Relaxed structures from a DFT study of F on O's site next to interstitial F in In2O3 (Ia-3)

They can include metastable forms and reference structures, such as a clean host or a free molecule. Learned potentials proposed many of the starting structures, and made any amorphous part.

A periodic cell (F2In64O95, charge +1, net moment 1 μB), relaxed in HSE06:
161
Lattice="-10.1395 0 10.1395 -10.1395 0 -10.1395 0 -10.1395 -10.1395" pbc="T T T"
In -10.5 -10.129 -17.753
O -8.981 -9.033 -16.668
O -11.809 -8.908 -16.523
In -10.256 -7.63 -15.625
In -7.542 -9.828 -15.235
F -10.957 -9.631 -14.28
O -13.687 -8.927 -14.116
F -8.871 -8.317 -14.017
O -11.229 -6.664 -14.038
O -6.29 -9.018 -13.64
In -14.872 -10.135 -12.675
In -12.644 -7.637 -12.699
In -10.463 -5.081 -12.681
In -7.47 -7.558 -12.568
O -11.304 -9.033 -11.652
O -8.914 -6.193 -11.694
O -8.528 -8.933 -11.291
O -14.073 -8.586 -11.346
O -3.969 -8.571 -11.349
O -6.129 -6.578 -11.293
O -11.69 -6.27 -11.279
O -11.242 -3.514 -11.329
In -10.142 -7.586 -10.464
In -2.53 -9.797 -10.152
In -12.676 -9.819 -10.143
In -7.603 -5.382 -10.112
In -12.666 -4.734 -10.146
In -15.205 -7.61 -9.803
In -5.071 -7.611 -9.787
In -10.147 -2.528 -9.791
O -16.789 -8.943 -9.008
O -6.658 -8.935 -9.035
O -1.109 -8.569 -9.001
O -13.636 -6.271 -9.036
O -3.533 -6.243 -9.049
O -8.583 -3.859 -9.011
O -11.711 -1.197 -8.987
O -11.248 -8.577 -8.935
O -9.026 -6.623 -8.94
O -14.087 -3.513 -8.945
O -14.016 -9.03 -8.59
O -3.896 -9.025 -8.607
O -16.402 -6.194 -8.571
O -6.275 -6.181 -8.563
O -11.333 -3.949 -8.561
O -8.955 -1.094 -8.551
In -2.565 -7.553 -7.692
In -5.433 -10.131 -7.62
In -17.755 -7.599 -7.59
In -12.671 -7.613 -7.613
In -7.611 -7.595 -7.594
In -14.867 -5.074 -7.614
In -9.802 -5.068 -7.596
In -4.742 -5.054 -7.601
In -12.674 -2.549 -7.59
In -7.61 -2.53 -7.604
O -1.225 -6.157 -6.664
O -14.042 -1.122 -6.679
O -8.945 -9.017 -6.634
O -11.335 -6.191 -6.64
O -16.408 -3.967 -6.628
O -6.273 -3.947 -6.632
O -16.328 -8.579 -6.264
O -6.187 -8.572 -6.272
O -14.097 -6.643 -6.278
O -3.972 -6.615 -6.279
O -9.028 -3.489 -6.262
O -11.708 -8.947 -6.182
O -18.744 -6.286 -6.172
O -8.578 -6.25 -6.177
O -13.649 -3.879 -6.186
O -3.503 -3.864 -6.183
O -6.62 -1.213 -6.19
O -11.3 -1.535 -6.145
In -10.142 -7.609 -5.411
In -15.207 -2.534 -5.427
In -5.054 -2.539 -5.411
In -12.759 -0.23 -5.19
In -7.607 -9.797 -5.07
In -12.675 -5.432 -5.086
In -2.546 -5.408 -5.073
In -17.753 -4.737 -5.071
In -7.595 -4.722 -5.068
In -15.202 -7.598 -4.734
In -5.085 -7.583 -4.737
In -10.122 -2.559 -4.723
O -13.661 -8.944 -3.964
O -11.724 -3.902 -3.964
O -1.553 -3.894 -3.951
O -9.022 -8.572 -3.878
O -11.254 -6.642 -3.876
O -16.764 -6.257 -3.942
O -6.632 -6.253 -3.949
O -16.301 -3.478 -3.871
O -6.184 -3.495 -3.874
O -3.948 -1.568 -3.873
O -14 -1.537 -3.915
O -8.584 -1.083 -3.912
O -6.269 -9.025 -3.509
O -14.017 -6.176 -3.511
O -3.858 -6.189 -3.504
O -19.07 -3.959 -3.502
O -8.938 -3.921 -3.503
O -11.128 -1.517 -3.01
In -15.562 -5.053 -2.551
In -9.801 -10.136 -2.544
In -12.681 -7.6 -2.539
In -7.602 -7.606 -2.539
In -10.482 -5.072 -2.542
In -5.398 -5.075 -2.529
In -12.827 -2.675 -2.529
In -17.753 -2.522 -2.534
In -7.577 -2.529 -2.527
In -2.522 -2.543 -2.535
In -4.713 -0.005 -2.539
In -9.743 -0.006 -2.413
O -11.343 -9.023 -1.594
O -8.938 -6.173 -1.574
O -3.863 -3.957 -1.568
O -16.413 -1.106 -1.569
O -6.242 -1.111 -1.566
O -14.056 -4.011 -1.512
O -6.179 -6.644 -1.195
O -11.261 -3.507 -1.203
O -19.173 -1.554 -1.183
O -8.575 -8.939 -1.124
O -11.707 -6.257 -1.118
O -16.792 -3.859 -1.115
O -6.619 -3.88 -1.113
O -8.959 -1.589 -1.143
O -13.678 -1.223 -1.122
O -3.484 -1.2 -1.113
In -10.133 -7.599 -0.367
In -15.24 -2.53 -0.317
In -5.052 -2.54 -0.341
In -7.597 -5.416 0.002
In -12.661 -4.73 0.022
In -7.578 -0.362 0.022
In -17.758 -0.329 -0.001
In -10.136 -2.543 0.352
O -8.57 -3.882 1.119
O -11.701 -1.2 1.108
O -9.022 -6.646 1.198
O -14.098 -3.494 1.204
O -16.346 -1.556 1.199
O -6.178 -1.575 1.198
O -11.331 -3.954 1.563
O -8.942 -1.117 1.58
In -9.79 -5.071 2.535
In -12.673 -2.529 2.536
In -7.605 -2.542 2.542
In -15.542 -0.002 2.52
In -10.48 0 2.539
O -14.014 -1.108 3.502
O -9.024 -3.512 3.878
O -11.253 -1.569 3.872
O -6.635 -1.195 3.957
In -12.672 -0.344 5.07
In -10.14 -2.539 5.41
O -8.579 -1.196 6.184
O -11.334 -1.125 6.63

A periodic cell (F2In64O95, charge +1, net moment 1 μB), relaxed in HSE06:
161
Lattice="-10.1395 0 10.1395 -10.1395 0 -10.1395 0 -10.1395 -10.1395" pbc="T T T"
In -10.504 -10.132 -17.774
O -8.979 -9.038 -16.695
O -11.824 -8.952 -16.517
In -10.264 -7.647 -15.622
In -7.546 -9.812 -15.236
F -10.864 -9.414 -14.276
O -13.665 -8.962 -14.106
F -8.763 -8.236 -14.108
O -11.233 -6.647 -14.033
O -6.269 -9.03 -13.64
In -12.642 -7.657 -12.704
In -10.463 -5.094 -12.684
In -7.464 -7.577 -12.568
O -8.911 -6.212 -11.698
O -11.337 -9.102 -11.648
O -3.963 -8.568 -11.355
O -8.57 -8.976 -11.347
O -14.083 -8.59 -11.34
O -6.126 -6.587 -11.298
O -11.686 -6.303 -11.276
O -11.244 -3.534 -11.335
In -10.136 -7.619 -10.481
In -2.53 -9.797 -10.168
In -12.697 -9.817 -10.112
In -7.604 -5.397 -10.12
In -12.662 -4.748 -10.15
In -15.209 -7.611 -9.802
In -5.072 -7.62 -9.788
In -10.148 -2.536 -9.802
O -6.666 -8.945 -9.05
O -16.789 -8.946 -9.009
O -1.117 -8.571 -9.007
O -9.026 -6.644 -8.952
O -13.637 -6.272 -9.034
O -3.53 -6.261 -9.04
O -8.58 -3.87 -9.023
O -11.713 -1.202 -9.027
O -11.249 -8.579 -8.936
O -14.086 -3.516 -8.944
O -14.021 -9.023 -8.571
O -3.903 -9.042 -8.616
O -16.401 -6.195 -8.568
O -6.275 -6.189 -8.565
O -11.334 -3.956 -8.57
O -8.953 -1.105 -8.565
In -2.574 -7.585 -7.673
In -17.759 -7.602 -7.591
In -12.669 -7.607 -7.61
In -7.608 -7.61 -7.603
In -14.866 -5.071 -7.614
In -9.798 -5.08 -7.618
In -4.74 -5.067 -7.597
In -12.675 -2.536 -7.606
In -7.603 -2.536 -7.617
O -1.229 -6.181 -6.661
O -8.946 -9.02 -6.634
O -11.335 -6.181 -6.641
O -16.398 -3.965 -6.626
O -6.267 -3.949 -6.636
O -14.023 -1.129 -6.645
O -16.324 -8.576 -6.264
O -6.184 -8.582 -6.279
O -14.094 -6.637 -6.276
O -3.974 -6.625 -6.274
O -9.006 -3.51 -6.283
O -11.703 -8.934 -6.175
O -18.742 -6.281 -6.18
O -8.575 -6.257 -6.19
O -13.63 -3.876 -6.176
O -3.506 -3.871 -6.175
O -11.259 -1.546 -6.223
O -6.633 -1.214 -6.182
In -10.139 -7.593 -5.413
In -15.211 -2.529 -5.414
In -5.057 -2.539 -5.41
In -7.61 -9.797 -5.076
In -12.682 -5.416 -5.094
In -2.545 -5.416 -5.07
In -17.752 -4.745 -5.068
In -7.583 -4.738 -5.077
In -12.677 -0.31 -5.105
In -10.066 -2.534 -4.782
In -15.197 -7.597 -4.733
In -5.071 -7.609 -4.737
O -13.644 -8.928 -3.963
O -6.627 -6.264 -3.955
O -1.559 -3.891 -3.955
O -9.035 -8.559 -3.879
O -11.245 -6.552 -3.883
O -16.742 -6.258 -3.939
O -11.694 -3.825 -3.933
O -16.323 -3.488 -3.873
O -6.181 -3.503 -3.875
O -14.073 -1.56 -3.874
O -3.95 -1.563 -3.875
O -8.602 -1.08 -3.916
O -6.274 -9.026 -3.513
O -13.999 -6.155 -3.515
O -3.86 -6.209 -3.503
O -19.076 -3.963 -3.5
O -8.934 -3.917 -3.518
O -11.329 -1.453 -3.389
In -15.559 -5.046 -2.552
In -9.802 -10.136 -2.547
In -12.676 -7.58 -2.539
In -7.602 -7.605 -2.541
In -5.396 -5.087 -2.531
In -10.457 -5.037 -2.499
In -12.807 -2.619 -2.461
In -2.525 -2.551 -2.538
In -17.756 -2.526 -2.535
In -7.575 -2.539 -2.53
In -14.884 -0.002 -2.532
In -4.71 -0.006 -2.539
In -9.833 -0.099 -2.431
O -11.341 -9.011 -1.609
O -8.93 -6.168 -1.569
O -3.864 -3.966 -1.567
O -16.419 -1.112 -1.558
O -6.258 -1.118 -1.57
O -14.052 -4.002 -1.512
O -6.182 -6.645 -1.195
O -11.279 -3.518 -1.161
O -19.178 -1.557 -1.192
O -9.006 -1.62 -1.167
O -8.576 -8.939 -1.128
O -11.7 -6.257 -1.117
O -16.794 -3.866 -1.114
O -6.621 -3.884 -1.114
O -13.685 -1.217 -1.086
O -3.496 -1.205 -1.121
In -10.133 -7.601 -0.365
In -15.249 -2.543 -0.308
In -5.055 -2.545 -0.341
In -7.593 -5.418 0.01
In -12.666 -4.741 0.036
In -7.595 -0.366 0.004
In -17.761 -0.331 -0.002
In -10.146 -2.556 0.378
O -8.571 -3.887 1.125
O -11.709 -1.204 1.126
O -9.023 -6.647 1.195
O -14.101 -3.505 1.211
O -16.34 -1.556 1.205
O -6.183 -1.577 1.192
O -11.336 -3.962 1.592
O -8.945 -1.118 1.566
In -9.792 -5.081 2.546
In -12.678 -2.535 2.55
In -7.603 -2.544 2.542
In -15.549 -0.001 2.529
In -10.48 -0.001 2.544
In -5.419 -0.009 2.526
O -14.017 -1.107 3.507
O -9.021 -3.51 3.881
O -11.254 -1.563 3.879
O -6.639 -1.197 3.951
In -12.669 -0.339 5.074
In -10.14 -2.543 5.413
O -8.58 -1.191 6.182
O -11.336 -1.127 6.635

A periodic cell (F2In64O95), relaxed in HSE06:
161
Lattice="-10.1395 0 10.1395 -10.1395 0 -10.1395 0 -10.1395 -10.1395" pbc="T T T"
In -10.51 -10.13 -17.759
O -8.978 -9.024 -16.712
O -11.825 -8.952 -16.506
In -10.254 -7.61 -15.629
In -7.562 -9.807 -15.231
F -10.792 -9.203 -14.26
F -8.668 -8.125 -14.193
O -13.649 -8.945 -14.095
O -11.236 -6.585 -14.036
O -6.265 -9.026 -13.633
In -12.633 -7.635 -12.704
In -10.463 -5.073 -12.678
In -7.465 -7.57 -12.562
O -8.909 -6.194 -11.69
O -11.352 -9.05 -11.624
O -8.592 -8.972 -11.375
O -3.966 -8.578 -11.351
O -14.093 -8.572 -11.34
O -6.123 -6.579 -11.294
O -11.685 -6.275 -11.27
O -11.247 -3.515 -11.331
In -10.137 -7.609 -10.481
In -2.532 -9.799 -10.16
In -12.7 -9.807 -10.118
In -7.602 -5.385 -10.115
In -12.667 -4.734 -10.143
In -15.21 -7.602 -9.802
In -5.071 -7.616 -9.788
In -10.15 -2.529 -9.792
O -6.671 -8.938 -9.054
O -16.788 -8.942 -9.012
O -1.121 -8.568 -9
O -13.638 -6.266 -9.03
O -3.529 -6.256 -9.039
O -8.583 -3.864 -9.01
O -11.716 -1.199 -9.024
O -11.245 -8.573 -8.927
O -9.026 -6.634 -8.947
O -14.09 -3.505 -8.946
O -14.023 -9.019 -8.57
O -3.906 -9.035 -8.616
O -16.402 -6.188 -8.572
O -6.275 -6.185 -8.562
O -11.337 -3.949 -8.564
O -8.955 -1.099 -8.564
In -2.576 -7.587 -7.664
In -17.759 -7.598 -7.594
In -12.669 -7.606 -7.608
In -7.61 -7.605 -7.602
In -14.865 -5.065 -7.607
In -9.803 -5.068 -7.597
In -4.742 -5.061 -7.6
In -12.681 -2.524 -7.587
In -7.621 -2.527 -7.596
O -1.231 -6.166 -6.668
O -8.943 -9.026 -6.635
O -11.332 -6.194 -6.639
O -16.402 -3.955 -6.631
O -6.276 -3.947 -6.634
O -14.009 -1.111 -6.625
O -16.328 -8.575 -6.263
O -6.18 -8.575 -6.279
O -14.097 -6.644 -6.273
O -3.974 -6.616 -6.272
O -11.707 -8.949 -6.183
O -18.737 -6.255 -6.201
O -8.577 -6.258 -6.183
O -13.641 -3.882 -6.185
O -3.512 -3.865 -6.18
O -9.031 -3.497 -6.25
O -11.251 -1.551 -6.231
O -6.632 -1.205 -6.182
In -10.137 -7.614 -5.414
In -15.196 -2.519 -5.414
In -5.065 -2.537 -5.413
In -7.598 -9.797 -5.072
In -12.673 -5.438 -5.08
In -2.546 -5.398 -5.067
In -17.744 -4.736 -5.069
In -7.606 -4.723 -5.066
In -12.598 -0.312 -5.02
In -15.203 -7.598 -4.727
In -5.063 -7.607 -4.734
In -10.161 -2.558 -4.707
O -13.654 -8.949 -3.967
O -6.631 -6.257 -3.958
O -11.714 -3.948 -3.952
O -1.564 -3.861 -3.957
O -9.011 -8.577 -3.881
O -11.245 -6.668 -3.875
O -16.731 -6.238 -3.933
O -16.323 -3.482 -3.877
O -6.19 -3.493 -3.875
O -14.09 -1.558 -3.869
O -3.953 -1.57 -3.877
O -8.6 -1.071 -3.913
O -6.259 -9.023 -3.512
O -14.004 -6.187 -3.504
O -3.866 -6.193 -3.503
O -19.075 -3.955 -3.5
O -8.941 -3.922 -3.497
O -11.355 -1.334 -3.399
In -15.537 -5.036 -2.552
In -12.675 -7.612 -2.542
In -7.598 -7.606 -2.542
In -10.487 -5.081 -2.536
In -5.406 -5.075 -2.535
In -12.727 -2.609 -2.519
In -17.745 -2.525 -2.534
In -7.596 -2.519 -2.538
In -2.527 -2.541 -2.536
In -9.914 -0.115 -2.456
In -14.865 -0.004 -2.532
In -4.717 -0.01 -2.54
O -11.337 -9.035 -1.592
O -8.941 -6.18 -1.578
O -3.869 -3.96 -1.567
O -16.415 -1.104 -1.559
O -6.262 -1.115 -1.567
O -14.028 -3.975 -1.536
O -6.188 -6.636 -1.196
O -11.258 -3.539 -1.169
O -19.172 -1.563 -1.189
O -9.015 -1.606 -1.165
O -8.571 -8.942 -1.124
O -11.712 -6.277 -1.116
O -16.781 -3.861 -1.111
O -6.631 -3.876 -1.119
O -13.668 -1.21 -1.093
O -3.5 -1.204 -1.121
In -10.137 -7.605 -0.364
In -15.223 -2.528 -0.325
In -5.066 -2.541 -0.341
In -7.603 -5.414 -0.001
In -12.667 -4.736 0.014
In -7.61 -0.35 -0.011
In -17.755 -0.336 0.001
In -10.148 -2.556 0.363
O -8.57 -3.881 1.122
O -11.709 -1.2 1.12
O -9.024 -6.642 1.187
O -14.1 -3.504 1.204
O -16.34 -1.562 1.205
O -6.187 -1.564 1.19
O -11.339 -3.957 1.584
O -8.947 -1.115 1.563
In -9.792 -5.067 2.537
In -12.679 -2.533 2.539
In -7.601 -2.535 2.538
In -15.553 0 2.528
In -10.483 -0.002 2.538
In -5.408 -0.009 2.534
O -14.02 -1.11 3.502
O -9.021 -3.497 3.88
O -11.257 -1.567 3.875
O -6.638 -1.192 3.949
In -12.672 -0.345 5.069
In -10.138 -2.534 5.413
O -8.574 -1.194 6.184
O -11.334 -1.115 6.633
In -9.793 0 7.596

A periodic cell (F2In64O95, charge +1, net moment 1 μB), relaxed in DD-r2SCAN (23.2% exact exchange):
161
Lattice="-10.079 0 10.079 -10.079 0 -10.079 0 -10.079 -10.079" pbc="T T T"
In -10.437 -10.068 -17.648
O -8.926 -8.985 -16.568
O -11.742 -8.854 -16.426
In -10.197 -7.595 -15.523
In -7.496 -9.768 -15.144
F -10.883 -9.557 -14.206
O -13.601 -8.872 -14.032
F -8.815 -8.277 -13.928
O -11.156 -6.625 -13.946
O -6.253 -8.968 -13.557
In -14.781 -10.075 -12.6
In -12.569 -7.59 -12.62
In -10.399 -5.05 -12.604
In -9.68 -10.072 -12.488
In -7.424 -7.512 -12.494
O -11.238 -8.981 -11.588
O -8.858 -6.154 -11.626
O -13.991 -8.535 -11.279
O -3.949 -8.52 -11.284
O -11.172 -3.493 -11.263
O -8.476 -8.875 -11.22
O -6.089 -6.537 -11.227
O -11.621 -6.234 -11.206
In -10.081 -7.541 -10.401
In -12.6 -9.762 -10.083
In -2.515 -9.739 -10.092
In -7.558 -5.349 -10.052
In -12.591 -4.706 -10.084
In -15.114 -7.566 -9.744
In -5.041 -7.565 -9.729
In -10.086 -2.512 -9.734
O -16.689 -8.888 -8.956
O -6.619 -8.879 -8.984
O -13.555 -6.236 -8.984
O -3.513 -6.207 -8.998
O -8.531 -3.834 -8.96
O -11.178 -8.527 -8.882
O -1.099 -8.518 -8.946
O -8.974 -6.584 -8.885
O -14.005 -3.492 -8.889
O -11.642 -1.192 -8.936
O -3.871 -8.974 -8.555
O -13.929 -8.98 -8.538
O -16.308 -6.155 -8.517
O -6.24 -6.141 -8.51
O -11.267 -3.928 -8.51
O -8.899 -1.085 -8.5
In -5.4 -10.071 -7.575
In -12.595 -7.568 -7.568
In -2.548 -7.506 -7.647
In -14.779 -5.044 -7.568
In -9.743 -5.038 -7.552
In -4.713 -5.024 -7.555
In -7.563 -2.515 -7.559
In -17.651 -7.555 -7.543
In -7.565 -7.55 -7.549
In -12.598 -2.533 -7.544
O -8.889 -8.967 -6.596
O -11.269 -6.152 -6.602
O -1.218 -6.122 -6.62
O -16.312 -3.947 -6.588
O -6.237 -3.926 -6.592
O -13.956 -1.114 -6.64
O -16.227 -8.527 -6.229
O -6.146 -8.522 -6.237
O -14.015 -6.604 -6.242
O -3.95 -6.577 -6.243
O -8.976 -3.468 -6.229
O -11.638 -8.891 -6.143
O -18.634 -6.255 -6.126
O -8.527 -6.215 -6.137
O -13.566 -3.854 -6.145
O -3.481 -3.841 -6.141
O -11.229 -1.523 -6.11
O -6.581 -1.208 -6.149
In -10.081 -7.563 -5.379
In -15.116 -2.518 -5.395
In -5.024 -2.525 -5.377
In -12.681 -0.227 -5.158
In -12.598 -5.398 -5.056
In -7.561 -9.739 -5.04
In -2.529 -5.377 -5.042
In -17.647 -4.71 -5.041
In -7.55 -4.695 -5.037
In -15.11 -7.553 -4.707
In -5.053 -7.538 -4.71
In -10.059 -2.542 -4.699
O -13.578 -8.888 -3.943
O -8.97 -8.52 -3.853
O -11.183 -6.6 -3.85
O -16.664 -6.223 -3.922
O -6.593 -6.218 -3.928
O -11.652 -3.872 -3.943
O -1.544 -3.869 -3.93
O -13.915 -1.528 -3.891
O -8.536 -1.08 -3.895
O -16.2 -3.456 -3.845
O -6.145 -3.474 -3.848
O -3.928 -1.559 -3.847
O -6.232 -8.974 -3.489
O -13.931 -6.134 -3.49
O -3.832 -6.15 -3.482
O -18.953 -3.938 -3.481
O -8.885 -3.899 -3.481
O -11.071 -1.489 -2.999
In -9.743 -10.075 -2.529
In -12.605 -7.554 -2.523
In -7.555 -7.56 -2.523
In -15.47 -5.022 -2.535
In -10.418 -5.041 -2.524
In -5.366 -5.044 -2.514
In -12.751 -2.664 -2.513
In -17.646 -2.506 -2.519
In -7.534 -2.513 -2.511
In -2.507 -2.529 -2.52
In -4.685 -0.005 -2.523
O -11.278 -8.973 -1.585
O -8.882 -6.132 -1.564
O -3.838 -3.936 -1.558
O -16.315 -1.097 -1.56
O -6.209 -1.101 -1.557
O -13.974 -3.993 -1.499
O -6.139 -6.604 -1.19
O -11.196 -3.489 -1.196
O -19.061 -1.545 -1.179
O -8.522 -8.883 -1.115
O -11.637 -6.224 -1.108
O -6.581 -3.854 -1.103
O -16.695 -3.833 -1.106
O -8.915 -1.577 -1.144
O -13.593 -1.22 -1.114
O -3.465 -1.196 -1.104
In -10.072 -7.554 -0.365
In -15.149 -2.516 -0.313
In -5.022 -2.525 -0.338
In -7.551 -5.384 0.003
In -12.584 -4.701 0.023
In -7.536 -0.359 0.021
In -17.651 -0.327 -0.001
In -10.078 -2.529 0.346
O -8.52 -3.858 1.109
O -11.632 -1.196 1.1
O -8.972 -6.607 1.194
O -14.016 -3.471 1.201
O -6.14 -1.566 1.192
O -16.245 -1.547 1.194
O -11.265 -3.934 1.558
O -8.887 -1.109 1.569
In -9.733 -5.043 2.523
In -12.596 -2.515 2.523
In -7.56 -2.528 2.526
In -15.448 -0.002 2.506
In -10.417 -0.001 2.524
O -13.927 -1.099 3.483
O -11.182 -1.559 3.848
O -8.972 -3.493 3.854
O -6.596 -1.191 3.935
In -12.595 -0.341 5.041
In -10.079 -2.525 5.378
O -8.527 -1.19 6.144
O -11.268 -1.116 6.592

A periodic cell (F2In64O95), relaxed in DD-r2SCAN (23.2% exact exchange):
161
Lattice="-10.079 0 10.079 -10.079 0 -10.079 0 -10.079 -10.079" pbc="T T T"
In -10.447 -10.067 -17.653
O -8.922 -8.973 -16.612
O -11.755 -8.895 -16.405
In -10.191 -7.566 -15.533
In -7.518 -9.746 -15.138
F -10.73 -9.15 -14.178
F -8.623 -8.087 -14.102
O -13.566 -8.888 -14.013
O -11.162 -6.547 -13.948
O -6.229 -8.974 -13.551
In -12.555 -7.588 -12.628
In -10.399 -5.041 -12.601
In -7.421 -7.525 -12.489
O -11.286 -8.996 -11.557
O -8.854 -6.154 -11.622
O -8.54 -8.917 -11.306
O -14.01 -8.519 -11.273
O -3.946 -8.524 -11.286
O -11.176 -3.491 -11.266
O -6.084 -6.537 -11.228
O -11.615 -6.238 -11.198
In -10.075 -7.563 -10.418
In -12.624 -9.748 -10.057
In -2.517 -9.74 -10.099
In -7.556 -5.351 -10.055
In -12.59 -4.704 -10.081
In -15.119 -7.556 -9.744
In -5.04 -7.568 -9.73
In -10.089 -2.512 -9.734
O -16.688 -8.885 -8.96
O -6.632 -8.881 -9.003
O -13.556 -6.229 -8.978
O -3.508 -6.218 -8.988
O -8.531 -3.837 -8.959
O -11.646 -1.192 -8.973
O -11.175 -8.52 -8.872
O -1.111 -8.514 -8.944
O -8.974 -6.593 -8.892
O -14.008 -3.481 -8.89
O -3.88 -8.983 -8.565
O -13.937 -8.967 -8.518
O -16.306 -6.147 -8.52
O -6.239 -6.143 -8.51
O -11.271 -3.927 -8.512
O -8.899 -1.088 -8.512
In -15.46 -10.077 -7.565
In -12.593 -7.56 -7.563
In -7.564 -7.558 -7.556
In -2.559 -7.539 -7.618
In -14.776 -5.034 -7.562
In -9.744 -5.036 -7.552
In -4.714 -5.029 -7.554
In -7.575 -2.51 -7.55
In -17.653 -7.552 -7.549
In -12.604 -2.507 -7.541
O -8.887 -8.974 -6.596
O -11.266 -6.153 -6.6
O -1.225 -6.126 -6.628
O -16.306 -3.933 -6.591
O -6.24 -3.924 -6.594
O -13.921 -1.098 -6.583
O -16.228 -8.521 -6.227
O -6.14 -8.522 -6.244
O -14.016 -6.603 -6.238
O -3.952 -6.576 -6.236
O -18.626 -6.221 -6.158
O -8.979 -3.475 -6.214
O -11.178 -1.541 -6.196
O -11.637 -8.892 -6.143
O -8.525 -6.222 -6.143
O -13.559 -3.855 -6.145
O -3.489 -3.839 -6.14
O -6.593 -1.198 -6.141
In -10.076 -7.568 -5.381
In -15.104 -2.503 -5.381
In -5.035 -2.521 -5.38
In -7.551 -9.738 -5.042
In -12.598 -5.404 -5.05
In -2.529 -5.365 -5.037
In -17.639 -4.707 -5.038
In -7.56 -4.695 -5.035
In -12.519 -0.308 -4.988
In -15.113 -7.551 -4.7
In -5.031 -7.561 -4.706
In -10.099 -2.541 -4.679
O -13.571 -8.892 -3.946
O -8.96 -8.523 -3.855
O -16.635 -6.204 -3.913
O -6.589 -6.221 -3.937
O -11.644 -3.921 -3.931
O -1.554 -3.836 -3.935
O -16.222 -3.461 -3.852
O -3.931 -1.56 -3.851
O -8.549 -1.067 -3.893
O -11.175 -6.627 -3.849
O -6.149 -3.471 -3.849
O -14.008 -1.548 -3.843
O -6.223 -8.971 -3.49
O -3.838 -6.153 -3.481
O -13.92 -6.145 -3.483
O -18.959 -3.932 -3.479
O -8.885 -3.901 -3.475
O -11.29 -1.322 -3.377
In -9.735 -10.076 -2.528
In -12.6 -7.564 -2.526
In -7.551 -7.559 -2.527
In -15.445 -5.005 -2.537
In -10.423 -5.049 -2.521
In -5.371 -5.043 -2.52
In -12.652 -2.594 -2.504
In -17.638 -2.508 -2.519
In -7.55 -2.503 -2.522
In -2.511 -2.524 -2.52
In -14.775 -0.002 -2.517
In -4.689 -0.009 -2.525
In -9.853 -0.11 -2.444
O -11.272 -8.981 -1.583
O -8.884 -6.139 -1.568
O -3.843 -3.937 -1.558
O -6.225 -1.104 -1.559
O -13.944 -3.954 -1.524
O -16.318 -1.093 -1.55
O -6.147 -6.595 -1.191
O -11.188 -3.516 -1.165
O -19.06 -1.552 -1.184
O -8.962 -1.595 -1.16
O -8.519 -8.885 -1.115
O -11.642 -6.239 -1.107
O -16.682 -3.834 -1.102
O -6.591 -3.849 -1.109
O -13.584 -1.203 -1.084
O -3.479 -1.196 -1.111
In -10.075 -7.558 -0.362
In -15.132 -2.512 -0.322
In -5.035 -2.524 -0.338
In -7.557 -5.38 -0.001
In -12.591 -4.707 0.014
In -17.648 -0.332 0.002
In -7.565 -0.347 -0.011
In -10.087 -2.539 0.36
O -8.518 -3.855 1.113
O -11.638 -1.193 1.111
O -8.973 -6.601 1.183
O -14.018 -3.48 1.2
O -16.24 -1.551 1.201
O -6.146 -1.553 1.185
O -11.273 -3.935 1.575
O -8.891 -1.104 1.554
In -9.734 -5.037 2.523
In -12.602 -2.517 2.525
In -7.555 -2.519 2.523
In -10.419 -0.001 2.523
In -5.373 -0.007 2.519
O -13.934 -1.099 3.482
O -11.186 -1.557 3.85
O -8.969 -3.476 3.854
O -6.597 -1.186 3.928
In -12.596 -0.341 5.039
In -10.077 -2.518 5.38
O -8.521 -1.187 6.144
O -11.267 -1.105 6.594
